Relaxed structures from a DFT study of an adatom of Mo on free-standing monolayer 1T-PtS2

They can include metastable forms and reference structures, such as a clean host or a free molecule. Learned potentials proposed many of the starting structures, and made any amorphous part.

A slab (MoPt25S50, charge +2), relaxed in r2SCAN+rVV10:
76
Lattice="17.6178 0 0 -8.8089 15.2574 0 0 0 18" pbc="T T F"
S 1.96 1.076 7.117
S 12.139 1.079 7.124
S 5.326 1.023 7.187
S 8.773 1.024 7.189
S 3.492 4.082 7.233
S 7.048 4.12 7.187
S 10.602 4.084 7.234
S -0.056 4.041 7.328
S 14.148 4.042 7.328
S -1.762 7.116 7.294
S 1.745 7.12 7.271
S 12.348 7.122 7.271
S 5.283 7.173 7.263
S 8.81 7.174 7.263
S -3.52 10.159 7.286
S -0.004 10.159 7.287
S 3.527 10.198 7.326
S 10.566 10.2 7.325
S -5.284 13.197 7.274
S -1.761 13.211 7.259
S 1.761 13.197 7.276
S 7.046 10.329 7.422
S 15.855 1.016 7.526
S 5.329 13.247 7.511
S 8.763 13.252 7.511
Pt 5.301 3.075 8.427
Pt 8.795 3.075 8.429
Pt 3.596 0.008 8.465
Pt 7.049 0.006 8.474
Pt 10.501 0.008 8.468
Pt 13.889 0.043 8.495
Pt 0.208 0.051 8.488
Pt 1.802 3.032 8.463
Pt 12.291 3.036 8.466
Pt -3.527 6.106 8.539
Pt 0.001 6.104 8.539
Pt 3.524 6.106 8.492
Pt 7.047 6.131 8.486
Pt 10.569 6.108 8.492
Pt -1.762 9.148 8.538
Pt 1.756 9.148 8.535
Pt -5.281 9.15 8.535
Pt -3.511 12.197 8.521
Pt -0.012 12.196 8.522
Pt 5.281 9.178 8.571
Pt 8.812 9.18 8.571
Pt -7.017 12.203 8.598
Pt 3.492 12.2 8.599
Pt -1.763 3.11 8.684
Pt 7.047 12.239 8.849
S 3.577 2.047 9.697
S 10.518 2.048 9.7
S 7.047 2.07 9.675
S 5.297 5.086 9.714
S 8.796 5.087 9.715
S 1.779 5.059 9.755
S 12.313 5.062 9.757
S -1.763 5.152 9.836
S -3.531 8.128 9.778
S 0.006 8.127 9.778
S 3.527 8.112 9.764
S 7.047 8.129 9.792
S 10.566 8.115 9.764
S -5.25 11.177 9.79
S -1.762 11.186 9.775
S 1.725 11.174 9.792
S -3.497 14.245 9.75
S -0.024 14.244 9.751
S -6.945 14.291 9.767
S 3.422 14.285 9.771
S 5.203 11.142 9.918
S 8.891 11.144 9.917
Mo 15.86 0.436 10.047
S 0.031 2.091 10.025
S 14.059 2.085 10.022
S 7.052 13.688 10.883

A slab (MoPt25S50, charge +2, net moment 2 μB), relaxed in r2SCAN+rVV10:
76
Lattice="17.6178 0 0 -8.8089 15.2574 0 0 0 18" pbc="T T F"
S 15.642 1.142 7.047
S 10.536 4.09 7.237
S 8.785 1.002 7.292
S 12.329 0.988 7.26
S 6.993 4.063 7.308
S 14.119 4.088 7.26
S -1.74 7.117 7.329
S 5.263 7.134 7.335
S 12.334 7.15 7.292
S 8.788 7.171 7.308
S 1.777 13.208 7.329
S 5.2 0.974 7.412
S 0.035 4.029 7.356
S 3.458 4.024 7.4
S 1.757 7.113 7.355
S -3.516 10.193 7.374
S 0.008 10.168 7.359
S 3.529 10.181 7.355
S 7.053 10.253 7.4
S 10.566 10.269 7.412
S -1.776 13.208 7.374
S 5.338 13.215 7.356
S 1.728 0.952 7.493
S -5.298 13.232 7.487
S 8.849 13.287 7.493
Pt 17.358 0.151 8.42
Pt 10.576 0.007 8.534
Pt 14.078 0.055 8.49
Pt 15.801 3.039 8.49
Pt 8.792 3.059 8.517
Pt 12.305 3.069 8.457
Pt 10.557 6.116 8.517
Pt 14.092 6.096 8.534
Pt 5.27 3.044 8.608
Pt 0.003 6.085 8.591
Pt 3.519 6.096 8.596
Pt 7.037 6.11 8.553
Pt -1.752 9.144 8.594
Pt -5.282 9.156 8.592
Pt 1.769 9.151 8.597
Pt 5.29 9.164 8.596
Pt 8.809 9.173 8.608
Pt 0.015 12.204 8.594
Pt 3.542 12.214 8.591
Pt -1.76 15.255 8.592
Pt 1.763 3.021 8.689
Pt -3.505 12.197 8.663
Pt 7.075 12.222 8.689
Pt -7.033 12.22 8.762
Pt -5.289 15.24 8.762
S 10.574 2.067 9.737
S 14.044 2.064 9.736
S 12.306 5.068 9.737
S 7.066 2.052 9.811
S -1.78 5.048 9.805
S 5.302 5.087 9.825
S 8.809 5.087 9.766
S -3.531 8.102 9.807
S 0.004 8.117 9.834
S 3.541 8.129 9.828
S 7.055 8.124 9.825
S 10.566 8.114 9.811
S 1.782 11.197 9.834
S 0.028 14.266 9.807
S 3.548 14.277 9.805
S 3.542 2.054 9.948
S 1.761 5.09 9.868
S -5.248 11.129 9.918
S -1.726 11.169 9.86
S 5.283 11.189 9.868
S 8.802 11.165 9.948
S -3.452 14.239 9.918
S -0.028 2.043 10.057
S 7.026 14.261 10.057
S -6.708 14.045 10.319
Mo -8.599 15.137 10.953

A slab (MoPt25S50, charge +2, net moment 4 μB), relaxed in r2SCAN+rVV10:
76
Lattice="17.6178 0 0 -8.8089 15.2574 0 0 0 18" pbc="T T F"
S 7.018 4.028 7.432
S 10.542 4.057 7.395
S 14.082 4.089 7.421
S 5.276 7.109 7.417
S 12.324 7.135 7.412
S 8.804 7.162 7.435
S 7.051 10.075 7.44
S 8.8 0.984 7.471
S 12.368 0.958 7.504
S 15.745 1.104 7.508
S 0.012 4.096 7.488
S 3.527 4.052 7.472
S -1.754 7.142 7.455
S 1.768 7.137 7.464
S -3.506 10.186 7.508
S 0.009 10.184 7.491
S 3.524 10.195 7.494
S -1.78 13.212 7.524
S 1.788 13.22 7.517
S 5.187 0.957 7.573
S 10.579 10.227 7.554
S 1.741 0.989 7.674
S -5.321 13.186 7.702
S 5.372 13.209 7.704
S 8.816 13.296 8.055
Pt 10.556 6.097 8.646
Pt 10.574 -0.001 8.745
Pt 5.276 3.037 8.737
Pt 8.797 3.039 8.681
Pt -1.792 3.133 8.736
Pt 12.31 3.064 8.66
Pt 0.005 6.136 8.717
Pt 3.532 6.108 8.697
Pt 7.045 6.082 8.651
Pt 14.083 6.118 8.674
Pt -5.259 9.123 8.73
Pt 5.279 9.12 8.704
Pt 8.804 9.118 8.714
Pt -1.744 9.154 8.735
Pt 1.767 9.16 8.73
Pt 0.011 12.208 8.75
Pt 1.777 3.118 8.781
Pt -3.481 12.182 8.824
Pt 3.512 12.202 8.8
Pt -1.768 15.25 8.754
Pt 14.096 0.041 8.863
Pt 6.965 12.048 8.916
Pt -5.302 15.23 8.932
Pt -0.072 0.309 8.974
Pt -6.918 12.083 9.027
S 10.563 2.061 9.94
S 5.31 5.088 9.925
S 8.804 5.077 9.905
S 12.3 5.092 9.888
S 7.045 8.084 9.936
S 7.06 2.04 9.975
S 14.032 2.145 9.985
S -1.783 5.156 9.96
S 1.778 5.154 9.976
S -3.511 8.11 9.958
S 0.012 8.146 9.975
S 3.53 8.124 9.958
S 10.575 8.095 9.952
S -1.714 11.168 10.013
S 1.75 11.181 9.997
S 0.005 14.256 9.986
S 3.528 2.082 10.063
S -0.008 2.301 10.095
S -5.15 11.045 10.107
S 5.209 11.085 10.06
S -3.458 14.228 10.086
S 3.498 14.248 10.062
S 8.799 11.026 10.386
Mo 8.74 13.381 10.442
S -6.638 13.961 10.605
S 7.015 14.906 10.556

A slab (MoPt25S50, net moment 2 μB), relaxed in r2SCAN+rVV10:
76
Lattice="17.6178 0 0 -8.8089 15.2574 0 0 0 18" pbc="T T F"
S 1.934 1.084 7.075
S 12.163 1.084 7.075
S 7.048 4.084 7.147
S 5.316 1.006 7.176
S 8.781 1.006 7.176
S -0.013 4.053 7.211
S 3.517 4.071 7.175
S 10.579 4.072 7.174
S 14.11 4.053 7.21
S -1.76 7.119 7.196
S 1.76 7.125 7.194
S 5.289 7.137 7.18
S 8.807 7.137 7.18
S 12.337 7.125 7.194
S -3.526 10.172 7.213
S 0.005 10.172 7.213
S -5.311 13.212 7.247
S -1.76 13.222 7.216
S 1.79 13.212 7.247
S 15.858 1.003 7.264
S 3.533 10.201 7.265
S 7.048 10.244 7.302
S 10.564 10.201 7.265
S 5.375 13.228 7.473
S 8.722 13.228 7.474
Pt 3.555 0.007 8.444
Pt 10.542 0.007 8.444
Pt 1.802 3.057 8.412
Pt 5.297 3.058 8.401
Pt 8.799 3.058 8.4
Pt 12.294 3.058 8.412
Pt -3.524 6.102 8.441
Pt 0.003 6.102 8.442
Pt 3.527 6.102 8.424
Pt 7.048 6.107 8.418
Pt 10.569 6.102 8.424
Pt 0.087 0.061 8.457
Pt 14.011 0.06 8.457
Pt -1.761 3.069 8.493
Pt 5.28 9.149 8.488
Pt 8.816 9.149 8.488
Pt -5.281 9.152 8.464
Pt -1.76 9.151 8.45
Pt 1.76 9.152 8.463
Pt -3.521 12.202 8.465
Pt 0 12.202 8.465
Pt -1.76 15.255 8.453
Pt -7.045 12.206 8.556
Pt 3.524 12.206 8.555
Pt 7.049 12.161 8.797
S 3.555 2.05 9.661
S 7.048 2.055 9.657
S 10.542 2.05 9.661
S -1.761 5.114 9.705
S 1.77 5.088 9.686
S 5.292 5.085 9.66
S 8.805 5.085 9.66
S 12.327 5.089 9.686
S -3.519 8.126 9.691
S -0.002 8.126 9.691
S 3.517 8.108 9.697
S 7.048 8.108 9.707
S 10.579 8.108 9.697
S -5.252 11.171 9.731
S -1.76 11.18 9.701
S 1.731 11.171 9.731
S -3.512 14.232 9.719
S -0.008 14.232 9.719
S -7.005 14.297 9.732
S 3.485 14.297 9.731
S 0.005 2.081 9.804
S 14.091 2.081 9.802
S 5.201 11.084 9.852
S 8.896 11.084 9.852
Mo 15.858 0.2 10.147
S 7.048 13.448 10.925

A slab (MoPt25S50, net moment 4 μB), relaxed in r2SCAN+rVV10:
76
Lattice="17.6178 0 0 -8.8089 15.2574 0 0 0 18" pbc="T T F"
S 15.636 1.146 7.07
S 12.277 1.028 7.227
S 14.058 4.113 7.228
S 8.784 1.028 7.28
S 0.023 4.046 7.315
S 7.006 4.075 7.323
S 10.519 4.1 7.25
S -1.754 7.121 7.297
S 1.772 7.11 7.324
S 5.276 7.126 7.34
S 12.312 7.138 7.28
S 8.784 7.154 7.323
S 0.012 10.165 7.321
S 3.538 10.169 7.324
S 1.766 13.217 7.296
S 5.316 13.216 7.314
S 5.25 1.007 7.383
S 3.505 4.04 7.379
S -3.515 10.184 7.356
S 7.064 10.203 7.379
S 10.563 10.209 7.383
S -1.767 13.211 7.355
S 1.811 0.94 7.457
S -5.268 13.214 7.489
S 8.901 13.22 7.456
Pt 17.487 0.076 8.433
Pt 10.559 0.01 8.516
Pt 14.043 0.042 8.481
Pt 8.791 3.062 8.531
Pt 12.294 3.074 8.464
Pt 15.794 3.076 8.481
Pt 10.553 6.115 8.532
Pt 14.081 6.11 8.517
Pt 1.765 3.03 8.625
Pt 5.279 3.048 8.612
Pt 0 6.091 8.552
Pt 3.52 6.097 8.587
Pt 7.037 6.11 8.574
Pt -5.275 9.144 8.58
Pt -1.745 9.142 8.567
Pt 1.772 9.149 8.565
Pt 5.289 9.162 8.587
Pt 8.81 9.163 8.612
Pt 0.019 12.199 8.567
Pt 3.534 12.213 8.552
Pt 7.068 12.215 8.624
Pt -1.746 15.255 8.58
Pt -6.995 12.182 8.749
Pt -3.484 12.184 8.656
Pt -5.237 15.226 8.749
S 10.567 2.051 9.744
S 14.037 2.068 9.709
S 12.317 5.082 9.744
S -0.077 2.022 9.79
S 7.068 2.037 9.82
S -1.784 5.086 9.776
S 1.746 5.091 9.828
S 5.288 5.092 9.839
S 8.808 5.087 9.792
S -3.51 8.113 9.801
S 0.011 8.121 9.803
S 3.526 8.137 9.819
S 7.044 8.133 9.839
S 10.58 8.119 9.82
S -1.701 11.155 9.845
S 1.782 11.189 9.803
S 5.274 11.202 9.828
S 0.029 14.243 9.801
S 3.513 14.261 9.775
S 7.019 14.315 9.789
S 3.528 2.05 9.914
S -5.209 11.097 9.914
S 8.799 11.179 9.914
S -3.405 14.222 9.914
S -6.523 13.939 10.346
Mo -8.431 15.039 10.93

A slab (MoPt25S50, net moment 2 μB), relaxed in r2SCAN+rVV10:
76
Lattice="17.6178 0 0 -8.8089 15.2574 0 0 0 18" pbc="T T F"
S 15.644 1.209 7.433
S 10.502 4.063 7.431
S 14.047 4.134 7.447
S 12.306 7.136 7.446
S 7.026 9.945 7.387
S 8.791 0.987 7.529
S 12.329 0.983 7.514
S 6.994 4.011 7.508
S 0.01 4.098 7.546
S -1.755 7.15 7.502
S 1.775 7.128 7.53
S 5.251 7.072 7.489
S 8.777 7.125 7.467
S -3.498 10.193 7.549
S 0.025 10.186 7.542
S 5.198 0.958 7.65
S 3.521 4.031 7.559
S 3.542 10.19 7.555
S 10.566 10.213 7.564
S -1.759 13.215 7.59
S 1.808 13.219 7.573
S -5.281 13.2 7.739
S 1.739 0.946 7.76
S 5.417 13.221 7.753
S 8.827 13.32 8.034
Pt 8.785 3.037 8.742
Pt 12.29 3.085 8.682
Pt 7.029 6.068 8.716
Pt 10.542 6.101 8.689
Pt 14.069 6.14 8.716
Pt 8.795 9.095 8.73
Pt 10.577 0.001 8.792
Pt 5.262 3.024 8.828
Pt 1.75 3.089 8.849
Pt -1.816 3.164 8.769
Pt -0.002 6.137 8.772
Pt 3.518 6.091 8.778
Pt -5.266 9.132 8.758
Pt 5.282 9.109 8.76
Pt -1.738 9.16 8.78
Pt 1.78 9.16 8.787
Pt 0.034 12.206 8.808
Pt 3.558 12.205 8.845
Pt -1.759 15.243 8.828
Pt 14.073 0.072 8.864
Pt -0.168 0.305 8.933
Pt 7.057 12.038 8.895
Pt -3.468 12.18 8.878
Pt -6.917 12.088 9.028
Pt -5.292 15.212 9.012
S 12.296 5.106 9.928
S 10.567 2.065 9.981
S 14.009 2.178 9.993
S 1.746 5.138 10.046
S 5.295 5.083 10.011
S 8.803 5.078 9.962
S -1.799 5.184 10.015
S -3.512 8.132 10.004
S 3.521 8.119 10.034
S 7.047 8.079 9.974
S 10.583 8.099 9.986
S 0.012 8.152 10.027
S 1.781 11.181 10.046
S 7.059 2.029 10.053
S 3.501 2.066 10.141
S -0.073 2.275 10.108
S -5.156 11.051 10.132
S 5.281 11.084 10.073
S -1.695 11.161 10.068
S 0.023 14.245 10.052
S 3.513 14.252 10.092
S -3.434 14.205 10.161
S 8.853 11.048 10.303
Mo 8.691 13.458 10.421
S 6.961 14.984 10.532
S -6.605 13.906 10.613

A slab (MoPt25S50, charge +1, net moment 3 μB), relaxed in r2SCAN+rVV10:
76
Lattice="17.6178 0 0 -8.8089 15.2574 0 0 0 18" pbc="T T F"
S 15.652 1.124 7.07
S 8.786 1.023 7.236
S 12.293 1.019 7.203
S 10.543 4.1 7.213
S 14.112 4.083 7.242
S 5.235 1.001 7.339
S 0.023 4.032 7.313
S 3.496 4.045 7.334
S 7.013 4.077 7.264
S -1.747 7.111 7.286
S 1.76 7.107 7.3
S 5.274 7.131 7.287
S 12.335 7.14 7.26
S 8.799 7.167 7.275
S -3.516 10.186 7.322
S 0.004 10.163 7.297
S 3.526 10.17 7.287
S 7.058 10.212 7.324
S 10.568 10.236 7.346
S -1.771 13.21 7.313
S 1.759 13.214 7.264
S 5.3 13.218 7.273
S 1.797 0.965 7.404
S -5.274 13.231 7.425
S 8.866 13.248 7.388
Pt 17.467 0.088 8.393
Pt 12.303 3.071 8.44
Pt 7.059 0.002 8.532
Pt 10.557 0.009 8.481
Pt 14.035 0.037 8.455
Pt 15.803 3.041 8.482
Pt 8.797 3.066 8.48
Pt 0.004 6.084 8.543
Pt 3.525 6.101 8.546
Pt 7.044 6.116 8.516
Pt 10.562 6.119 8.493
Pt 14.093 6.099 8.507
Pt -1.751 9.142 8.543
Pt 1.767 9.148 8.537
Pt -5.279 9.155 8.546
Pt 5.287 9.162 8.538
Pt 0.011 12.2 8.535
Pt 3.525 12.21 8.519
Pt 1.784 3.035 8.61
Pt 5.288 3.055 8.553
Pt 8.81 9.174 8.561
Pt -3.495 12.194 8.608
Pt 7.057 12.215 8.572
Pt -7.019 12.224 8.689
Pt -5.24 15.239 8.697
S 14.033 2.05 9.71
S 10.566 2.057 9.702
S 8.811 5.091 9.738
S 12.312 5.077 9.722
S 3.508 14.259 9.744
S 7.072 2.047 9.763
S -1.774 5.063 9.774
S 1.766 5.094 9.811
S 5.303 5.095 9.781
S -3.523 8.112 9.771
S 0.008 8.12 9.782
S 3.534 8.137 9.778
S 7.049 8.136 9.782
S 10.572 8.127 9.778
S -1.72 11.164 9.808
S 1.776 11.19 9.772
S 5.275 11.199 9.784
S 0.021 14.253 9.757
S 7.018 14.302 9.78
S 0.001 2.016 9.868
S 3.555 2.059 9.875
S -5.239 11.132 9.862
S 8.791 11.193 9.86
S -3.422 14.232 9.863
S -6.624 14.036 10.236
Mo -8.507 15.1 10.93

A slab (MoPt25S50, charge +1, net moment 3 μB), relaxed in r2SCAN+rVV10:
76
Lattice="17.6178 0 0 -8.8089 15.2574 0 0 0 18" pbc="T T F"
S 7.011 9.941 7.374
S 7.013 3.999 7.507
S 10.532 4.042 7.465
S 14.074 4.09 7.497
S -1.757 7.141 7.528
S 1.765 7.126 7.543
S 5.25 7.062 7.476
S 8.792 7.131 7.476
S 12.315 7.131 7.473
S 8.805 0.969 7.561
S 12.366 0.954 7.583
S 15.749 1.114 7.602
S 3.522 4.032 7.555
S 0.006 4.092 7.572
S -3.504 10.186 7.577
S 0.014 10.183 7.565
S 3.527 10.188 7.562
S 10.577 10.222 7.601
S -1.766 13.209 7.608
S 1.808 13.214 7.605
S 5.198 0.948 7.656
S 1.741 0.979 7.749
S -5.307 13.192 7.76
S 5.428 13.209 7.8
S 8.842 13.29 8.087
Pt 12.306 3.065 8.737
Pt 7.035 6.062 8.708
Pt 10.546 6.093 8.706
Pt 14.075 6.122 8.743
Pt 8.777 9.099 8.723
Pt 5.272 3.023 8.821
Pt 8.796 3.027 8.761
Pt -1.801 3.14 8.822
Pt -0.001 6.134 8.796
Pt 3.521 6.09 8.778
Pt -5.268 9.123 8.788
Pt 5.271 9.094 8.751
Pt -1.744 9.154 8.805
Pt 1.772 9.155 8.801
Pt 0.026 12.201 8.831
Pt -1.763 15.239 8.845
Pt 1.775 15.245 8.835
Pt 1.766 3.106 8.863
Pt 7.048 11.975 8.877
Pt -3.479 12.178 8.896
Pt 3.553 12.193 8.87
Pt 14.103 0.043 8.956
Pt -5.302 15.224 9.004
Pt -0.071 0.296 9.056
Pt -6.919 12.085 9.08
S 10.566 2.057 10.021
S 5.305 5.079 10.001
S 8.801 5.074 9.969
S 12.293 5.099 9.958
S -1.794 5.169 10.04
S -3.518 8.114 10.024
S 0.01 8.147 10.049
S 3.523 8.111 10.037
S 7.038 8.071 9.964
S 10.561 8.096 9.998
S 7.059 2.031 10.062
S 3.518 2.073 10.144
S 14.024 2.163 10.071
S 1.761 5.145 10.063
S 5.278 11.054 10.083
S -1.708 11.162 10.087
S 1.777 11.174 10.065
S 0.014 14.242 10.076
S 3.516 14.232 10.141
S -0.026 2.3 10.177
S -5.151 11.043 10.168
S -3.465 14.217 10.165
S 8.887 10.995 10.404
Mo 8.635 13.333 10.474
S -6.706 13.97 10.626
S 6.996 14.936 10.626

A slab (MoPt25S50, charge +1, net moment 1 μB), relaxed in r2SCAN+rVV10:
76
Lattice="17.6178 0 0 -8.8089 15.2574 0 0 0 18" pbc="T T F"
S 7.014 9.941 7.364
S 8.803 0.971 7.549
S 3.523 4.033 7.546
S 7.011 4.001 7.499
S 10.529 4.045 7.454
S 14.072 4.093 7.482
S -1.756 7.141 7.516
S 1.767 7.126 7.533
S 5.251 7.063 7.469
S 8.791 7.134 7.47
S 12.315 7.131 7.463
S 5.194 0.948 7.648
S 12.364 0.956 7.567
S 15.736 1.121 7.574
S 0.007 4.091 7.557
S -3.502 10.186 7.567
S 0.015 10.182 7.555
S 3.528 10.189 7.553
S 10.58 10.222 7.591
S -1.766 13.208 7.598
S 1.809 13.214 7.594
S 1.739 0.977 7.736
S -5.305 13.191 7.753
S 5.43 13.206 7.79
S 8.844 13.284 8.075
Pt 12.304 3.067 8.722
Pt 7.035 6.063 8.701
Pt 10.545 6.095 8.697
Pt 14.075 6.122 8.731
Pt 5.272 9.096 8.743
Pt 8.779 9.102 8.713
Pt 5.27 3.022 8.813
Pt 8.794 3.028 8.751
Pt -1.802 3.139 8.804
Pt 1.766 3.103 8.849
Pt -0.001 6.133 8.784
Pt 3.522 6.09 8.769
Pt -5.266 9.123 8.778
Pt -1.743 9.153 8.795
Pt 1.773 9.155 8.792
Pt 0.027 12.202 8.82
Pt -1.764 15.239 8.834
Pt 1.775 15.247 8.822
Pt 14.101 0.047 8.936
Pt 7.05 11.976 8.878
Pt -3.478 12.178 8.888
Pt 3.554 12.193 8.861
Pt -0.075 0.292 9.024
Pt -5.305 15.219 9
Pt -6.917 12.081 9.071
S 12.294 5.099 9.946
S 10.567 2.058 10.008
S 5.305 5.08 9.993
S 8.801 5.074 9.961
S -1.793 5.166 10.026
S -3.516 8.113 10.014
S 0.011 8.145 10.038
S 3.524 8.112 10.028
S 7.041 8.075 9.956
S 10.563 8.098 9.99
S 7.059 2.03 10.052
S 3.515 2.072 10.135
S 14.023 2.165 10.054
S 1.761 5.141 10.051
S 5.278 11.055 10.077
S -1.706 11.162 10.077
S 1.778 11.174 10.055
S 0.014 14.243 10.064
S 3.517 14.236 10.127
S -0.028 2.291 10.156
S -5.149 11.04 10.159
S -3.463 14.218 10.155
S 8.891 11.01 10.401
Mo 8.644 13.351 10.457
S -6.673 13.943 10.636
S 6.99 14.936 10.609

A slab (MoPt25S50, charge +1, net moment 5 μB), relaxed in r2SCAN+rVV10:
76
Lattice="17.6178 0 0 -8.8089 15.2574 0 0 0 18" pbc="T T F"
S 1.792 1.033 6.978
S 5.282 1.009 7.01
S 8.811 1.01 6.999
S 12.341 1.009 7.011
S 15.831 1.034 6.978
S 0.002 4.059 7.024
S 3.514 4.068 7.01
S 7.045 4.067 6.987
S 10.576 4.067 6.987
S 14.106 4.069 7.01
S -1.755 7.119 7.015
S 1.758 7.119 7.014
S 5.28 7.125 6.998
S 8.81 7.125 6.987
S 12.34 7.124 6.999
S -3.52 10.177 7.015
S 0.002 10.172 7.017
S 3.524 10.178 7.014
S 7.044 10.182 7.01
S 10.577 10.182 7.01
S -5.291 13.229 7.024
S -1.763 13.22 7.015
S 1.768 13.22 7.015
S 5.297 13.229 7.026
S 8.811 13.193 6.978
Pt 0.004 0.001 8.159
Pt 5.294 3.056 8.242
Pt 8.81 3.053 8.235
Pt 12.326 3.056 8.242
Pt 7.049 6.103 8.234
Pt 10.571 6.103 8.235
Pt 8.811 9.147 8.241
Pt 3.537 0.015 8.265
Pt 7.051 0.001 8.251
Pt 10.571 0.002 8.252
Pt 14.088 0.015 8.266
Pt 1.781 3.053 8.265
Pt 15.841 3.053 8.265
Pt -3.525 6.105 8.252
Pt 0.001 6.101 8.264
Pt 3.527 6.105 8.251
Pt -5.284 9.153 8.251
Pt -1.76 9.155 8.259
Pt 1.763 9.155 8.259
Pt 5.287 9.153 8.251
Pt -3.523 12.208 8.264
Pt 0.002 12.206 8.259
Pt 3.528 12.208 8.264
Pt 7.058 12.191 8.265
Pt 10.566 12.191 8.264
S 0.002 2.017 9.533
S 3.541 2.044 9.51
S 7.054 2.043 9.487
S 10.567 2.044 9.487
S 14.08 2.045 9.51
S -1.767 5.085 9.509
S 1.77 5.086 9.509
S 5.297 5.086 9.487
S 8.81 5.087 9.477
S 12.323 5.086 9.487
S -3.528 8.134 9.497
S 0.002 8.136 9.504
S 3.531 8.135 9.496
S 7.054 8.13 9.487
S 10.567 8.129 9.487
S -5.287 11.184 9.509
S -1.761 11.19 9.504
S 1.766 11.19 9.504
S 5.292 11.184 9.509
S 8.812 11.171 9.509
S -7.057 14.248 9.534
S -3.518 14.247 9.51
S 0.002 14.247 9.498
S 3.524 14.247 9.509
S 7.067 14.25 9.533
Mo -8.8 15.256 11.022

A slab (MoPt25S50, charge +1, net moment 3 μB), relaxed in r2SCAN+rVV10:
76
Lattice="17.6178 0 0 -8.8089 15.2574 0 0 0 18" pbc="T T F"
S 5.286 1.01 7.136
S 8.815 0.998 7.14
S 15.808 1.048 7.08
S 1.822 1.069 7.063
S 3.527 4.086 7.121
S 7.057 4.061 7.098
S 10.59 4.058 7.114
S 5.277 7.125 7.117
S 8.821 7.116 7.097
S 12.353 7.126 7.138
S 7.036 10.161 7.12
S 10.579 10.174 7.135
S 8.797 13.143 7.062
S 12.351 0.997 7.159
S -0.004 4.062 7.16
S 14.122 4.066 7.158
S -1.756 7.124 7.167
S 1.75 7.126 7.156
S -3.526 10.187 7.169
S -0.007 10.178 7.171
S 3.515 10.182 7.156
S -5.313 13.24 7.175
S -1.775 13.219 7.169
S 1.763 13.219 7.168
S 5.292 13.233 7.162
Pt 17.601 0.013 8.162
Pt 7.053 6.1 8.343
Pt 3.515 0.037 8.399
Pt 7.04 0.003 8.396
Pt 14.099 0.017 8.406
Pt 8.815 3.05 8.359
Pt 15.844 3.044 8.405
Pt 1.791 3.059 8.378
Pt 5.301 3.063 8.354
Pt 12.334 3.052 8.38
Pt -3.519 6.103 8.401
Pt 0.001 6.101 8.409
Pt 3.529 6.109 8.377
Pt 10.576 6.099 8.358
Pt 5.284 9.149 8.377
Pt 8.808 9.135 8.353
Pt -1.767 9.16 8.413
Pt 1.759 9.158 8.405
Pt 12.327 9.16 8.395
Pt -3.541 12.217 8.417
Pt -0.006 12.21 8.413
Pt 3.528 12.208 8.41
Pt 7.059 12.178 8.379
Pt 10.536 12.195 8.398
Pt 1.767 15.256 8.402
S 10.571 2.048 9.624
S 3.548 2.064 9.625
S 7.052 2.054 9.613
S 1.777 5.084 9.643
S 5.303 5.088 9.601
S 8.81 5.086 9.592
S 12.321 5.081 9.624
S -3.536 8.133 9.645
S 3.532 8.134 9.633
S 7.055 8.122 9.6
S 10.557 8.124 9.612
S 5.296 11.178 9.643
S 8.797 11.153 9.624
S -0.002 14.256 9.645
S 0.055 1.993 9.684
S 14.087 2.041 9.655
S -1.76 5.075 9.659
S 0 8.136 9.653
S -5.311 11.193 9.654
S -1.774 11.197 9.657
S 1.765 11.192 9.653
S 3.537 14.246 9.659
S 7.118 14.213 9.682
S -7.14 14.288 9.675
S -3.541 14.262 9.655
Mo 17.605 0.006 10.938

A slab (MoPt25S50, charge +2), relaxed in HSE06:
76
Lattice="17.6268 0 0 -8.8134 15.2653 0 0 0 18" pbc="T T F"
S 5.333 1.02 7.216
S 8.775 1.021 7.218
S 1.966 1.067 7.156
S 12.144 1.071 7.164
S 7.052 4.119 7.209
S 3.487 4.074 7.264
S 10.615 4.077 7.265
S -1.763 7.113 7.339
S 1.741 7.117 7.308
S 12.36 7.12 7.308
S 5.282 7.174 7.287
S 8.82 7.176 7.287
S -3.519 10.159 7.327
S -0.006 10.158 7.327
S -5.279 13.199 7.313
S -1.761 13.212 7.297
S 1.755 13.199 7.314
S -0.064 4.033 7.382
S 14.164 4.036 7.382
S 3.524 10.201 7.356
S 10.576 10.204 7.357
S 7.05 10.336 7.44
S 5.321 13.256 7.542
S 8.778 13.263 7.545
S 15.864 0.998 7.634
Pt 5.307 3.074 8.434
Pt 8.797 3.074 8.436
Pt 3.61 0.003 8.48
Pt 7.053 0.002 8.487
Pt 10.496 0.003 8.482
Pt 13.876 0.041 8.527
Pt 0.23 0.054 8.519
Pt 1.809 3.029 8.486
Pt 12.293 3.033 8.49
Pt 3.527 6.105 8.5
Pt 7.051 6.132 8.486
Pt 10.574 6.109 8.502
Pt 1.757 9.148 8.55
Pt -3.51 12.197 8.541
Pt -0.014 12.196 8.541
Pt 0.002 6.103 8.563
Pt 14.099 6.105 8.564
Pt -1.763 9.148 8.56
Pt -5.283 9.151 8.55
Pt 5.284 9.181 8.574
Pt 8.817 9.183 8.575
Pt -7.015 12.206 8.613
Pt 3.489 12.201 8.613
Pt -1.765 3.108 8.732
Pt 7.051 12.242 8.851
S 3.588 2.046 9.688
S 10.515 2.047 9.692
S 7.052 2.072 9.661
S 5.304 5.087 9.698
S 8.798 5.089 9.699
S -3.492 14.247 9.748
S -0.029 14.247 9.748
S 1.787 5.058 9.752
S 12.314 5.062 9.754
S -1.764 5.157 9.846
S -3.535 8.129 9.778
S 0.009 8.127 9.778
S 3.534 8.112 9.751
S 7.051 8.131 9.771
S 10.567 8.115 9.752
S -5.252 11.176 9.787
S -1.762 11.185 9.777
S 1.726 11.172 9.788
S -6.928 14.291 9.767
S 3.405 14.283 9.771
S 5.213 11.147 9.901
S 8.889 11.15 9.901
S 0.042 2.081 10.05
S 14.054 2.074 10.043
Mo 15.869 0.474 10.093
S 7.059 13.707 10.844
